Relaxed structures: Pnma PdGe(011) on Fm-3m TiN(100)

2 cells of PdGe(011) on 10 of TiN(100), with [100] along [011]; the film is strained by +3.8% and +3.7% in the plane and −3.9% along its normal. The learned potential PET-MAD placed the film on the substrate, for up to three pairs of terminations. DFT then relaxed up to 6 Å on each side of the interface, with the rest of the substrate held and the rest of the film rigid, and the same atoms of each slab alone.

The interface (32 Ge, 60 N, 32 Pd and 60 Ti atoms), relaxed in r2SCAN+rVV10:
184
Lattice="5.9858 0 0 0 14.9645 0 0 0 38.4" pbc="T T F"
N 0.001 0 7.626
N 2.994 0 7.626
N 0.001 2.993 7.626
N 2.994 2.993 7.626
N 0.001 5.985 7.626
N 2.994 5.985 7.626
N 0.001 8.978 7.626
N 2.994 8.978 7.626
N 0.001 11.971 7.626
N 2.994 11.971 7.626
Ti 1.496 1.494 7.809
Ti 4.489 1.494 7.809
Ti 1.496 4.487 7.809
Ti 4.489 4.487 7.809
Ti 1.496 7.48 7.809
Ti 4.489 7.48 7.809
Ti 1.496 10.473 7.809
Ti 4.489 10.473 7.809
Ti 1.496 13.466 7.809
Ti 4.489 13.466 7.809
N 1.496 1.495 9.79
N 4.489 1.495 9.79
Ti 2.991 2.991 9.81
Ti 5.984 2.991 9.81
N 1.496 4.488 9.79
N 4.489 4.488 9.79
Ti 2.991 5.984 9.81
Ti 5.984 5.984 9.81
N 1.496 7.48 9.79
N 4.489 7.48 9.79
Ti 2.991 8.977 9.81
Ti 5.984 8.977 9.81
N 1.496 10.473 9.79
N 4.489 10.473 9.79
Ti 2.991 11.969 9.81
Ti 5.984 11.969 9.81
N 1.496 13.466 9.79
N 4.489 13.466 9.79
Ti 2.991 14.962 9.81
Ti 5.984 14.962 9.81
N -0.001 -0.001 11.919
N 2.992 -0.001 11.919
Ti 1.494 1.496 11.89
Ti 4.487 1.496 11.89
N -0.001 2.992 11.919
N 2.992 2.992 11.919
Ti 1.494 4.489 11.89
Ti 4.487 4.489 11.89
N -0.001 5.984 11.919
N 2.992 5.984 11.919
Ti 1.494 7.482 11.89
Ti 4.487 7.482 11.89
N -0.001 8.977 11.919
N 2.992 8.977 11.919
Ti 1.494 10.475 11.89
Ti 4.487 10.475 11.89
N -0.001 11.97 11.919
N 2.992 11.97 11.919
Ti 1.494 13.468 11.89
Ti 4.487 13.468 11.89
Ti 2.989 -0.001 14.018
N 1.494 1.496 13.987
N 4.488 1.496 13.986
Ti 2.989 2.995 14.026
Ti 5.985 2.994 14.02
N 1.492 4.49 13.989
N 4.486 4.492 13.993
Ti 2.987 5.988 14.034
Ti 5.982 5.988 14.042
N 1.496 7.482 14.005
N 4.487 7.484 14.019
N 1.494 10.474 14.005
N 4.488 10.472 14.02
Ti 0.003 11.967 14.033
Ti 2.991 11.969 14.045
N 1.497 13.466 13.991
N 4.488 13.465 13.994
Ti 0.001 14.96 14.027
Ti 2.99 8.979 14.052
Ti 5.984 8.977 14.054
N 2.992 0.001 16.126
N 5.985 0.002 16.144
Ti 1.496 1.494 16.084
Ti 4.487 1.496 16.1
N 2.988 2.99 16.141
N 5.982 2.992 16.126
Ti 1.491 4.487 16.091
Ti 4.487 4.48 16.112
N 2.985 5.985 16.144
Ti 1.483 7.487 16.12
Ti 1.505 10.468 16.12
N 0.002 11.973 16.143
Ti 1.494 13.472 16.093
Ti 4.483 13.48 16.116
N 5.979 5.983 16.157
Ti 4.476 7.477 16.157
N 2.994 8.979 16.174
N 5.982 8.977 16.177
Ti 4.501 10.479 16.158
N 2.993 11.973 16.16
N 4.492 1.496 18.136
N 4.467 4.507 18.148
N 4.494 13.449 18.144
Ti 2.978 0.038 18.183
Ti 5.984 0.007 18.19
N 1.491 1.498 18.222
Ti 0.013 2.97 18.174
Ti 2.991 2.987 18.185
N 1.491 4.463 18.223
Ti 0.018 5.949 18.196
Ti 2.934 5.928 18.185
N 1.49 7.467 18.236
Ti 0.068 8.97 18.225
Ti 2.943 8.983 18.222
N 1.498 10.491 18.238
Ti 0.041 12.02 18.183
Ti 2.954 12.014 18.195
N 1.497 13.494 18.229
N 4.495 7.479 18.285
N 4.483 10.479 18.281
Ge 4.184 7.144 20.348
Ge 4.79 10.768 20.338
Ge 4.849 3.317 20.544
Ge 4.113 14.558 20.527
Pd 0.021 13.005 21.12
Pd 2.957 1.848 21.228
Pd 5.961 5.612 21.188
Pd 2.966 9.267 21.159
Pd 3.013 4.909 21.325
Pd 5.943 8.675 21.318
Pd 3.055 12.313 21.349
Pd 5.937 1.082 21.451
Ge 1.128 3.351 21.995
Ge 1.817 7.084 21.973
Ge 1.153 10.819 21.982
Ge 1.849 14.505 22.01
Ge 4.146 1.153 23.318
Ge 4.799 4.902 23.292
Ge 4.138 8.642 23.302
Ge 4.834 12.386 23.278
Pd 0.022 7.101 23.944
Pd 2.962 10.828 23.95
Pd 2.933 3.36 23.972
Pd 0.041 14.55 23.993
Pd 2.987 6.455 24.228
Pd 5.977 10.182 24.224
Pd 5.972 2.729 24.271
Pd 2.981 13.925 24.277
Ge 1.832 1.156 25.02
Ge 1.137 4.911 25.017
Ge 1.827 8.631 25.014
Ge 1.15 12.352 25.023
Ge 4.108 2.832 26.163
Ge 4.85 6.573 26.163
Ge 4.108 10.315 26.163
Ge 4.85 14.055 26.163
Pd 5.948 1.281 26.939
Pd 3.012 5.02 26.941
Pd 5.948 8.763 26.939
Pd 3.012 12.502 26.941
Pd 3.022 0.629 27.195
Pd 5.941 4.372 27.199
Pd 3.022 8.112 27.195
Pd 5.941 11.854 27.199
Ge 1.836 2.825 27.877
Ge 1.138 6.569 27.877
Ge 1.836 10.307 27.877
Ge 1.138 14.051 27.877
Ge 4.839 0.671 29.218
Ge 4.128 4.414 29.22
Ge 4.839 8.153 29.218
Ge 4.128 11.897 29.22
Pd 0.081 2.869 29.712
Pd 2.9 6.611 29.708
Pd 0.081 10.351 29.712
Pd 2.9 14.093 29.708
Pd 2.935 2.143 29.962
Pd 0.048 5.884 29.965
Pd 2.935 9.625 29.962
Pd 0.048 13.366 29.965
Ge 1.08 0.639 30.745
Ge 1.905 4.379 30.744
Ge 1.08 8.121 30.745
Ge 1.905 11.861 30.744

The strained slab of Pnma PdGe(011) alone (32 Ge and 32 Pd atoms), relaxed in r2SCAN+rVV10:
64
Lattice="5.9858 0 0 0 14.9645 0 0 0 24" pbc="T T F"
Ge 4.885 3.409 6.828
Ge 4.063 7.151 6.828
Ge 4.885 10.892 6.828
Ge 4.063 14.633 6.828
Pd 3.03 1.922 7.653
Pd 5.918 5.663 7.654
Pd 3.03 9.404 7.653
Pd 5.918 13.145 7.654
Pd 5.882 1.163 7.861
Pd 3.065 4.904 7.861
Pd 5.882 8.645 7.861
Pd 3.065 12.386 7.861
Ge 1.116 3.392 8.336
Ge 1.846 7.133 8.337
Ge 1.116 10.874 8.336
Ge 1.846 14.615 8.337
Ge 4.142 1.203 9.738
Ge 4.805 4.944 9.738
Ge 4.142 8.685 9.738
Ge 4.805 12.427 9.738
Pd 2.936 3.391 10.368
Pd 0.025 7.131 10.369
Pd 2.936 10.873 10.368
Pd 0.025 14.614 10.369
Pd 5.976 2.784 10.643
Pd 2.971 6.525 10.643
Pd 5.976 10.266 10.643
Pd 2.971 14.007 10.644
Ge 1.815 1.214 11.424
Ge 1.146 4.955 11.426
Ge 1.815 8.696 11.424
Ge 1.146 12.437 11.426
Ge 4.102 2.936 12.575
Ge 4.843 6.676 12.576
Ge 4.102 10.418 12.575
Ge 4.843 14.159 12.576
Pd 5.942 1.384 13.351
Pd 3.006 5.124 13.354
Pd 5.942 8.867 13.351
Pd 3.006 12.606 13.354
Pd 3.015 0.733 13.607
Pd 5.934 4.475 13.611
Pd 3.015 8.215 13.607
Pd 5.934 11.957 13.611
Ge 1.83 2.929 14.29
Ge 1.132 6.673 14.29
Ge 1.83 10.411 14.29
Ge 1.132 14.155 14.29
Ge 4.832 0.775 15.631
Ge 4.122 4.518 15.633
Ge 4.832 8.257 15.631
Ge 4.122 12 15.633
Pd 0.074 2.973 16.125
Pd 2.893 6.715 16.121
Pd 0.074 10.455 16.125
Pd 2.893 14.197 16.121
Pd 2.928 2.247 16.375
Pd 0.042 5.987 16.378
Pd 2.928 9.729 16.375
Pd 0.042 13.47 16.378
Ge 1.073 0.742 17.158
Ge 1.899 4.483 17.156
Ge 1.073 8.225 17.158
Ge 1.899 11.965 17.156
